Relaxed structures from a DFT study of tBuNH2 adsorbed on bare TiN(100)

They can include metastable forms and reference structures, such as a clean host or a free molecule. Learned potentials proposed many of the starting structures, and made any amorphous part.

A slab (C4H11N53Ti52), relaxed in r2SCAN+rVV10 with the first 52 atoms held:
120
Lattice="10.77 0 0 0 10.77 0 0 0 27" pbc="T T F"
N 0 0 5
Ti 2.071 0.414 5
N 4.142 0.828 5
Ti 6.213 1.243 5
N 8.285 1.657 5
Ti 10.356 2.071 5
N 1.657 2.485 5
Ti 3.728 2.9 5
N 5.799 3.314 5
Ti 7.87 3.728 5
N 9.941 4.142 5
Ti 1.243 4.557 5
N 3.314 4.971 5
Ti 5.385 5.385 5
N 7.456 5.799 5
Ti 9.527 6.213 5
N 0.828 6.628 5
Ti 2.9 7.042 5
N 4.971 7.456 5
Ti 7.042 7.87 5
N 9.113 8.285 5
Ti 0.414 8.699 5
N 2.485 9.113 5
Ti 4.557 9.527 5
N 6.628 9.941 5
Ti 8.699 10.356 5
Ti 0 0 7.112
N 2.071 0.414 7.112
Ti 4.142 0.828 7.112
N 6.213 1.243 7.112
Ti 8.285 1.657 7.112
N 10.356 2.071 7.112
Ti 1.657 2.485 7.112
N 3.728 2.9 7.112
Ti 5.799 3.314 7.112
N 7.87 3.728 7.112
Ti 9.941 4.142 7.112
N 1.243 4.557 7.112
Ti 3.314 4.971 7.112
N 5.385 5.385 7.112
Ti 7.456 5.799 7.112
N 9.527 6.213 7.112
Ti 0.828 6.628 7.112
N 2.9 7.042 7.112
Ti 4.971 7.456 7.112
N 7.042 7.87 7.112
Ti 9.113 8.285 7.112
N 0.414 8.699 7.112
Ti 2.485 9.113 7.112
N 4.557 9.527 7.112
Ti 6.628 9.941 7.112
N 8.699 10.356 7.112
N -0.001 0 9.242
Ti 2.052 0.411 9.233
N 4.139 0.828 9.242
Ti 6.218 1.244 9.22
N 8.286 1.657 9.236
Ti 10.357 2.053 9.232
N 1.657 2.484 9.238
Ti 3.73 2.899 9.219
N 5.8 3.313 9.238
Ti 7.871 3.729 9.222
N 9.943 4.139 9.24
Ti 1.243 4.554 9.217
N 3.314 4.971 9.237
Ti 5.386 5.385 9.22
N 7.458 5.799 9.239
Ti 9.527 6.216 9.219
N 0.828 6.631 9.24
Ti 2.9 7.041 9.22
N 4.971 7.457 9.237
Ti 7.043 7.87 9.222
N 9.113 8.285 9.236
Ti 0.41 8.716 9.232
N 2.483 9.113 9.238
Ti 4.554 9.528 9.216
N 6.631 9.942 9.236
Ti 8.716 10.359 9.231
Ti 4.146 0.828 11.229
Ti 8.281 1.664 11.229
Ti 1.663 2.493 11.223
Ti 5.798 3.313 11.229
Ti 9.944 4.146 11.228
Ti 3.314 4.974 11.228
Ti 7.458 5.798 11.23
Ti 0.83 6.624 11.227
Ti 4.973 7.456 11.228
Ti 9.113 8.277 11.228
Ti 2.493 9.109 11.223
Ti 6.622 9.941 11.22
Ti 10.749 10.767 11.326
N 2.081 0.417 11.386
N 6.212 1.243 11.387
N 10.354 2.083 11.382
N 3.73 2.901 11.384
N 7.87 3.731 11.386
N 1.246 4.557 11.385
N 5.386 5.385 11.384
N 9.528 6.212 11.387
N 2.902 7.041 11.384
N 7.04 7.87 11.385
N 0.419 8.687 11.383
N 4.556 9.526 11.384
N 8.685 10.353 11.363
N 0.162 0.019 13.637
H 8.281 0.774 13.657
H 8.716 9.178 13.67
H 0.637 0.91 13.766
H 0.881 10.079 13.76
H 9.322 1.939 14.512
C 8.867 0.947 14.565
H 10.06 8.463 14.593
C 9.297 9.245 14.595
C 9.925 10.629 14.721
H 8.177 0.931 15.411
H 8.618 9.057 15.428
C 10.617 10.766 16.079
H 0.314 0.98 16.178
H 0.623 10.005 16.196
H 9.902 10.648 16.895

A slab (C4H11N53Ti52), relaxed in r2SCAN+rVV10 with the first 52 atoms held:
120
Lattice="10.77 0 0 0 10.77 0 0 0 27" pbc="T T F"
N 0 0 5
Ti 2.071 0.414 5
N 4.142 0.828 5
Ti 6.213 1.243 5
N 8.285 1.657 5
Ti 10.356 2.071 5
N 1.657 2.485 5
Ti 3.728 2.9 5
N 5.799 3.314 5
Ti 7.87 3.728 5
N 9.941 4.142 5
Ti 1.243 4.557 5
N 3.314 4.971 5
Ti 5.385 5.385 5
N 7.456 5.799 5
Ti 9.527 6.213 5
N 0.828 6.628 5
Ti 2.9 7.042 5
N 4.971 7.456 5
Ti 7.042 7.87 5
N 9.113 8.285 5
Ti 0.414 8.699 5
N 2.485 9.113 5
Ti 4.557 9.527 5
N 6.628 9.941 5
Ti 8.699 10.356 5
Ti 0 0 7.112
N 2.071 0.414 7.112
Ti 4.142 0.828 7.112
N 6.213 1.243 7.112
Ti 8.285 1.657 7.112
N 10.356 2.071 7.112
Ti 1.657 2.485 7.112
N 3.728 2.9 7.112
Ti 5.799 3.314 7.112
N 7.87 3.728 7.112
Ti 9.941 4.142 7.112
N 1.243 4.557 7.112
Ti 3.314 4.971 7.112
N 5.385 5.385 7.112
Ti 7.456 5.799 7.112
N 9.527 6.213 7.112
Ti 0.828 6.628 7.112
N 2.9 7.042 7.112
Ti 4.971 7.456 7.112
N 7.042 7.87 7.112
Ti 9.113 8.285 7.112
N 0.414 8.699 7.112
Ti 2.485 9.113 7.112
N 4.557 9.527 7.112
Ti 6.628 9.941 7.112
N 8.699 10.356 7.112
Ti 2.072 0.413 9.222
N 4.142 0.827 9.238
Ti 6.213 1.242 9.221
N 8.286 1.654 9.236
Ti 10.357 2.066 9.22
N 1.657 2.484 9.238
Ti 3.728 2.898 9.22
N 5.8 3.313 9.237
Ti 7.871 3.73 9.216
N 9.941 4.146 9.242
Ti 1.242 4.554 9.219
N 3.314 4.971 9.237
Ti 5.384 5.385 9.22
N 7.456 5.801 9.238
Ti 9.524 6.232 9.233
N 0.827 6.628 9.238
Ti 2.897 7.042 9.217
N 4.974 7.457 9.24
Ti 7.059 7.875 9.232
N 9.113 8.285 9.242
Ti 0.396 8.697 9.232
N 2.482 9.112 9.24
Ti 4.56 9.527 9.219
N 6.628 9.941 9.236
Ti 8.701 10.338 9.231
N 0 10.769 9.236
Ti 0.007 0.003 11.229
Ti 4.141 0.827 11.229
Ti 8.284 1.662 11.22
Ti 1.656 2.487 11.229
Ti 5.799 3.311 11.228
Ti 9.941 4.138 11.229
Ti 3.317 4.97 11.228
Ti 7.452 5.791 11.223
Ti 0.836 6.621 11.223
Ti 4.967 7.454 11.227
Ti 2.49 9.111 11.227
Ti 6.62 9.941 11.228
Ti 9.11 8.306 11.326
N 2.074 0.414 11.385
N 6.213 1.244 11.385
N 10.356 2.072 11.387
N 3.728 2.899 11.384
N 7.869 3.728 11.384
N 1.244 4.555 11.384
N 5.384 5.382 11.384
N 9.53 6.203 11.386
N 2.9 7.039 11.385
N 7.03 7.866 11.383
N 0.427 8.7 11.382
N 4.555 9.527 11.387
N 8.695 10.37 11.363
H 9.882 0.01 13.646
N 9.136 8.124 13.637
H 7.518 10.332 13.683
H 8.424 7.408 13.765
H 10.026 7.645 13.763
H 0.291 9.741 14.485
H 6.819 8.99 14.62
C 7.598 9.756 14.609
C 10.068 10.194 14.551
C 8.986 9.133 14.721
H 10.061 0.114 15.397
H 7.419 10.438 15.442
C 9.141 8.444 16.079
H 8.386 7.664 16.205
H 10.128 7.982 16.167
H 9.029 9.16 16.895

A slab (C4H11N53Ti52), relaxed in r2SCAN+rVV10 with the first 52 atoms held:
120
Lattice="10.77 0 0 0 10.77 0 0 0 27" pbc="T T F"
N 0 0 5
Ti 2.071 0.414 5
N 4.142 0.828 5
Ti 6.213 1.243 5
N 8.285 1.657 5
Ti 10.356 2.071 5
N 1.657 2.485 5
Ti 3.728 2.9 5
N 5.799 3.314 5
Ti 7.87 3.728 5
N 9.941 4.142 5
Ti 1.243 4.557 5
N 3.314 4.971 5
Ti 5.385 5.385 5
N 7.456 5.799 5
Ti 9.527 6.213 5
N 0.828 6.628 5
Ti 2.9 7.042 5
N 4.971 7.456 5
Ti 7.042 7.87 5
N 9.113 8.285 5
Ti 0.414 8.699 5
N 2.485 9.113 5
Ti 4.557 9.527 5
N 6.628 9.941 5
Ti 8.699 10.356 5
Ti 0 0 7.112
N 2.071 0.414 7.112
Ti 4.142 0.828 7.112
N 6.213 1.243 7.112
Ti 8.285 1.657 7.112
N 10.356 2.071 7.112
Ti 1.657 2.485 7.112
N 3.728 2.9 7.112
Ti 5.799 3.314 7.112
N 7.87 3.728 7.112
Ti 9.941 4.142 7.112
N 1.243 4.557 7.112
Ti 3.314 4.971 7.112
N 5.385 5.385 7.112
Ti 7.456 5.799 7.112
N 9.527 6.213 7.112
Ti 0.828 6.628 7.112
N 2.9 7.042 7.112
Ti 4.971 7.456 7.112
N 7.042 7.87 7.112
Ti 9.113 8.285 7.112
N 0.414 8.699 7.112
Ti 2.485 9.113 7.112
N 4.557 9.527 7.112
Ti 6.628 9.941 7.112
N 8.699 10.356 7.112
Ti 2.073 0.413 9.22
N 4.143 0.828 9.238
Ti 6.214 1.244 9.221
N 8.286 1.654 9.241
Ti 10.356 2.068 9.218
N 1.657 2.485 9.237
Ti 3.729 2.9 9.22
N 5.801 3.314 9.239
Ti 7.87 3.732 9.22
N 9.941 4.145 9.24
Ti 1.243 4.556 9.219
N 3.315 4.972 9.237
Ti 5.387 5.385 9.223
N 7.457 5.8 9.235
Ti 9.522 6.231 9.232
N 0.826 6.628 9.238
Ti 2.898 7.042 9.216
N 4.974 7.457 9.236
Ti 7.059 7.872 9.231
N 9.113 8.284 9.242
Ti 0.395 8.695 9.233
N 2.482 9.112 9.242
Ti 4.56 9.528 9.219
N 6.629 9.942 9.237
Ti 8.701 10.338 9.232
N 0 10.768 9.239
Ti 0.006 0.006 11.224
Ti 4.141 0.827 11.229
Ti 8.287 1.661 11.228
Ti 1.657 2.488 11.228
Ti 5.801 3.312 11.23
Ti 9.944 4.138 11.226
Ti 3.316 4.971 11.228
Ti 7.458 5.792 11.23
Ti 0.837 6.623 11.222
Ti 4.965 7.456 11.221
Ti 2.49 9.113 11.229
Ti 6.623 9.949 11.227
Ti 9.091 8.279 11.326
N 2.073 0.415 11.384
N 6.213 1.245 11.385
N 10.359 2.071 11.385
N 3.729 2.9 11.384
N 7.872 3.726 11.387
N 1.246 4.555 11.384
N 5.383 5.384 11.385
N 9.533 6.202 11.38
N 2.9 7.04 11.384
N 7.028 7.868 11.364
N 0.424 8.701 11.387
N 4.555 9.528 11.387
N 8.696 10.368 11.384
H 7.142 6.522 13.615
N 9.262 8.326 13.638
H 6.604 8.867 13.732
H 10.105 7.766 13.753
H 9.559 9.291 13.777
H 8.631 5.856 14.333
C 7.801 6.55 14.488
C 8.303 7.972 14.721
C 7.146 8.963 14.676
H 7.503 9.992 14.777
H 7.22 6.207 15.345
H 6.445 8.766 15.489
H 9.848 7.348 16.115
C 9.015 8.055 16.073
H 9.409 9.06 16.242
H 8.33 7.817 16.89

A slab (C4H11N53Ti52), relaxed in r2SCAN+rVV10 with the first 52 atoms held:
120
Lattice="10.77 0 0 0 10.77 0 0 0 27" pbc="T T F"
N 0 0 5
Ti 2.071 0.414 5
N 4.142 0.828 5
Ti 6.213 1.243 5
N 8.285 1.657 5
Ti 10.356 2.071 5
N 1.657 2.485 5
Ti 3.728 2.9 5
N 5.799 3.314 5
Ti 7.87 3.728 5
N 9.941 4.142 5
Ti 1.243 4.557 5
N 3.314 4.971 5
Ti 5.385 5.385 5
N 7.456 5.799 5
Ti 9.527 6.213 5
N 0.828 6.628 5
Ti 2.9 7.042 5
N 4.971 7.456 5
Ti 7.042 7.87 5
N 9.113 8.285 5
Ti 0.414 8.699 5
N 2.485 9.113 5
Ti 4.557 9.527 5
N 6.628 9.941 5
Ti 8.699 10.356 5
Ti 0 0 7.112
N 2.071 0.414 7.112
Ti 4.142 0.828 7.112
N 6.213 1.243 7.112
Ti 8.285 1.657 7.112
N 10.356 2.071 7.112
Ti 1.657 2.485 7.112
N 3.728 2.9 7.112
Ti 5.799 3.314 7.112
N 7.87 3.728 7.112
Ti 9.941 4.142 7.112
N 1.243 4.557 7.112
Ti 3.314 4.971 7.112
N 5.385 5.385 7.112
Ti 7.456 5.799 7.112
N 9.527 6.213 7.112
Ti 0.828 6.628 7.112
N 2.9 7.042 7.112
Ti 4.971 7.456 7.112
N 7.042 7.87 7.112
Ti 9.113 8.285 7.112
N 0.414 8.699 7.112
Ti 2.485 9.113 7.112
N 4.557 9.527 7.112
Ti 6.628 9.941 7.112
N 8.699 10.356 7.112
N 0.003 0.001 9.236
Ti 2.088 0.417 9.231
N 4.142 0.828 9.242
Ti 6.194 1.239 9.233
N 8.281 1.656 9.242
Ti 10.36 2.072 9.22
N 1.658 2.486 9.236
Ti 3.729 2.882 9.232
N 5.799 3.312 9.238
Ti 7.872 3.727 9.219
N 9.943 4.142 9.238
Ti 1.244 4.557 9.222
N 3.315 4.967 9.24
Ti 5.385 5.382 9.217
N 7.456 5.799 9.237
Ti 9.529 6.213 9.22
N 0.83 6.628 9.239
Ti 2.899 7.045 9.219
N 4.97 7.459 9.24
Ti 7.042 7.87 9.22
N 9.114 8.285 9.237
Ti 0.415 8.698 9.222
N 2.486 9.114 9.236
Ti 4.552 9.544 9.231
N 6.625 9.942 9.238
Ti 8.696 10.356 9.216
Ti 10.764 -0.001 11.22
Ti 8.289 1.657 11.229
Ti 1.653 2.492 11.229
Ti 5.806 3.321 11.223
Ti 9.94 4.141 11.229
Ti 3.316 4.975 11.228
Ti 7.457 5.802 11.228
Ti 0.83 6.626 11.23
Ti 4.973 7.452 11.227
Ti 9.116 8.285 11.228
Ti 2.486 9.105 11.228
Ti 6.636 9.937 11.223
Ti 4.12 0.824 11.326
N 2.057 0.41 11.363
N 6.223 1.245 11.387
N 10.354 2.071 11.387
N 3.727 2.912 11.383
N 7.872 3.729 11.384
N 1.242 4.559 11.385
N 5.388 5.385 11.385
N 9.528 6.213 11.384
N 2.9 7.04 11.387
N 7.045 7.869 11.384
N 0.412 8.698 11.385
N 4.561 9.515 11.383
N 8.699 10.354 11.384
N 4.3 0.847 13.638
H 1.642 1.565 13.654
H 2.101 9.974 13.669
H 5.032 0.15 13.762
H 4.759 1.747 13.769
H 2.661 2.74 14.523
C 2.22 1.74 14.566
H 3.462 9.275 14.579
C 2.687 10.045 14.589
C 3.294 0.668 14.721
H 1.527 1.708 15.409
H 2.015 9.843 15.426
C 3.983 0.812 16.08
H 4.769 0.062 16.195
H 4.436 1.801 16.181
H 3.268 0.682 16.895

A slab (C4H11N53Ti52), relaxed in rev-vdW-DF2 with the first 52 atoms held:
120
Lattice="10.7851 0 0 0 10.7851 0 0 0 27.0378" pbc="T T F"
N 0 0 5.007
Ti 2.074 0.415 5.007
N 4.148 0.829 5.007
Ti 6.222 1.245 5.007
N 8.297 1.659 5.007
Ti 10.37 2.074 5.007
N 1.659 2.489 5.007
Ti 3.733 2.904 5.007
N 5.807 3.319 5.007
Ti 7.881 3.733 5.007
N 9.955 4.148 5.007
Ti 1.245 4.563 5.007
N 3.319 4.978 5.007
Ti 5.393 5.393 5.007
N 7.466 5.807 5.007
Ti 9.54 6.222 5.007
N 0.829 6.637 5.007
Ti 2.904 7.052 5.007
N 4.978 7.466 5.007
Ti 7.052 7.881 5.007
N 9.126 8.297 5.007
Ti 0.415 8.711 5.007
N 2.489 9.126 5.007
Ti 4.563 9.54 5.007
N 6.637 9.955 5.007
Ti 8.711 10.37 5.007
Ti 0 0 7.122
N 2.074 0.415 7.122
Ti 4.148 0.829 7.122
N 6.222 1.245 7.122
Ti 8.297 1.659 7.122
N 10.37 2.074 7.122
Ti 1.659 2.489 7.122
N 3.733 2.904 7.122
Ti 5.807 3.319 7.122
N 7.881 3.733 7.122
Ti 9.955 4.148 7.122
N 1.245 4.563 7.122
Ti 3.319 4.978 7.122
N 5.393 5.393 7.122
Ti 7.466 5.807 7.122
N 9.54 6.222 7.122
Ti 0.829 6.637 7.122
N 2.904 7.052 7.122
Ti 4.978 7.466 7.122
N 7.052 7.881 7.122
Ti 9.126 8.297 7.122
N 0.415 8.711 7.122
Ti 2.489 9.126 7.122
N 4.563 9.54 7.122
Ti 6.637 9.955 7.122
N 8.711 10.37 7.122
Ti 2.055 0.411 9.242
Ti 6.226 1.245 9.229
N 8.297 1.66 9.249
Ti 10.372 2.056 9.242
Ti 3.735 2.903 9.228
Ti 7.882 3.734 9.231
Ti 1.245 4.561 9.226
Ti 5.394 5.393 9.229
Ti 9.541 6.224 9.228
Ti 2.904 7.051 9.229
Ti 7.053 7.881 9.231
N 9.126 8.297 9.249
Ti 0.411 8.729 9.241
Ti 4.561 9.541 9.226
N 6.64 9.956 9.249
Ti 8.729 10.373 9.241
N -0.001 0 9.254
N 4.145 0.829 9.255
N 1.659 2.487 9.252
N 5.808 3.318 9.252
N 9.957 4.145 9.254
N 3.318 4.978 9.251
N 7.468 5.807 9.252
N 0.829 6.64 9.254
N 4.978 7.467 9.251
N 2.487 9.126 9.251
Ti 4.152 0.83 11.244
Ti 8.293 1.666 11.242
Ti 1.666 2.497 11.239
Ti 5.806 3.318 11.244
Ti 9.958 4.152 11.242
Ti 3.319 4.98 11.243
Ti 7.468 5.805 11.244
Ti 0.832 6.633 11.242
Ti 4.98 7.466 11.243
Ti 9.125 8.288 11.241
Ti 2.498 9.121 11.238
Ti 6.632 9.955 11.235
Ti 10.764 10.782 11.34
N 2.084 0.418 11.4
N 6.221 1.245 11.4
N 10.369 2.086 11.397
N 3.735 2.905 11.398
N 7.881 3.735 11.399
N 1.247 4.563 11.398
N 5.394 5.392 11.398
N 9.541 6.221 11.4
N 2.907 7.051 11.397
N 7.051 7.88 11.399
N 0.419 8.699 11.397
N 4.563 9.539 11.398
N 8.697 10.366 11.381
N 0.18 0.003 13.663
H 8.315 0.81 13.696
H 8.731 9.198 13.729
H 0.7 0.88 13.792
H 0.878 10.041 13.775
H 9.39 1.974 14.536
C 8.917 0.982 14.604
H 10.06 8.478 14.693
C 9.306 9.282 14.664
C 9.962 10.661 14.764
H 8.228 0.987 15.461
H 8.609 9.127 15.501
C 10.673 0.021 16.118
H 0.375 1.005 16.199
H 0.66 10.029 16.238
H 9.96 10.709 16.95

A slab (C4H11N53Ti52), relaxed in vdW-DF2 with the first 52 atoms held:
120
Lattice="11.0371 0 0 0 11.0371 0 0 0 27.6696" pbc="T T F"
N 0 0 5.124
Ti 2.122 0.424 5.124
N 4.245 0.849 5.124
Ti 6.367 1.274 5.124
N 8.491 1.698 5.124
Ti 10.613 2.122 5.124
N 1.698 2.547 5.124
Ti 3.821 2.972 5.124
N 5.943 3.396 5.124
Ti 8.065 3.821 5.124
N 10.188 4.245 5.124
Ti 1.274 4.67 5.124
N 3.396 5.094 5.124
Ti 5.519 5.519 5.124
N 7.641 5.943 5.124
Ti 9.763 6.367 5.124
N 0.849 6.792 5.124
Ti 2.972 7.217 5.124
N 5.094 7.641 5.124
Ti 7.217 8.065 5.124
N 9.339 8.491 5.124
Ti 0.424 8.915 5.124
N 2.547 9.339 5.124
Ti 4.67 9.763 5.124
N 6.792 10.188 5.124
Ti 8.915 10.613 5.124
Ti 0 0 7.288
N 2.122 0.424 7.288
Ti 4.245 0.849 7.288
N 6.367 1.274 7.288
Ti 8.491 1.698 7.288
N 10.613 2.122 7.288
Ti 1.698 2.547 7.288
N 3.821 2.972 7.288
Ti 5.943 3.396 7.288
N 8.065 3.821 7.288
Ti 10.188 4.245 7.288
N 1.274 4.67 7.288
Ti 3.396 5.094 7.288
N 5.519 5.519 7.288
Ti 7.641 5.943 7.288
N 9.763 6.367 7.288
Ti 0.849 6.792 7.288
N 2.972 7.217 7.288
Ti 5.094 7.641 7.288
N 7.217 8.065 7.288
Ti 9.339 8.491 7.288
N 0.424 8.915 7.288
Ti 2.547 9.339 7.288
N 4.67 9.763 7.288
Ti 6.792 10.188 7.288
N 8.915 10.613 7.288
Ti 6.372 1.274 9.444
Ti 3.823 2.971 9.446
Ti 8.066 3.823 9.448
Ti 1.273 4.666 9.444
Ti 5.519 5.519 9.447
Ti 9.764 6.371 9.444
Ti 2.972 7.216 9.446
Ti 7.217 8.065 9.448
Ti 4.666 9.764 9.443
N -0.001 0 9.481
Ti 2.098 0.42 9.466
N 4.242 0.847 9.483
N 8.491 1.699 9.476
Ti 10.616 2.099 9.464
N 1.698 2.545 9.479
N 5.944 3.395 9.478
N 10.19 4.242 9.482
N 3.395 5.094 9.477
N 7.643 5.943 9.479
N 0.848 6.795 9.48
N 5.095 7.642 9.478
N 9.339 8.491 9.475
Ti 0.42 8.938 9.463
N 2.545 9.339 9.48
N 6.795 10.189 9.477
Ti 8.938 10.616 9.464
Ti 4.25 0.847 11.515
Ti 8.48 1.709 11.509
Ti 1.709 2.557 11.509
Ti 5.938 3.395 11.514
Ti 10.192 4.25 11.514
Ti 3.396 5.099 11.513
Ti 7.642 5.938 11.514
Ti 0.851 6.79 11.511
Ti 5.098 7.641 11.514
Ti 9.337 8.476 11.509
Ti 2.558 9.333 11.51
Ti 6.789 10.188 11.506
N 8.901 10.609 11.645
Ti 11.012 11.028 11.625
N 2.136 0.427 11.656
N 6.367 1.274 11.655
N 10.609 2.137 11.654
N 3.822 2.973 11.652
N 8.064 3.822 11.654
N 1.276 4.671 11.653
N 5.519 5.518 11.652
N 9.764 6.366 11.655
N 2.975 7.215 11.652
N 7.215 8.063 11.654
N 0.428 8.902 11.652
N 4.67 9.761 11.653
N 0.182 0.131 14.02
H 0.36 1.135 14.104
H 9.353 9.099 14.131
H 1.095 10.725 14.14
H 8.497 0.41 14.202
H 10.878 8.649 14.917
C 9.976 9.258 15.015
C 9.048 0.582 15.128
H 9.293 1.647 15.196
C 10.324 10.753 15.173
H 9.415 8.907 15.884
H 8.393 0.334 15.966
H 0.949 10.378 16.549
C 0.036 10.98 16.509
H 0.314 0.994 16.624
H 10.446 10.699 17.359
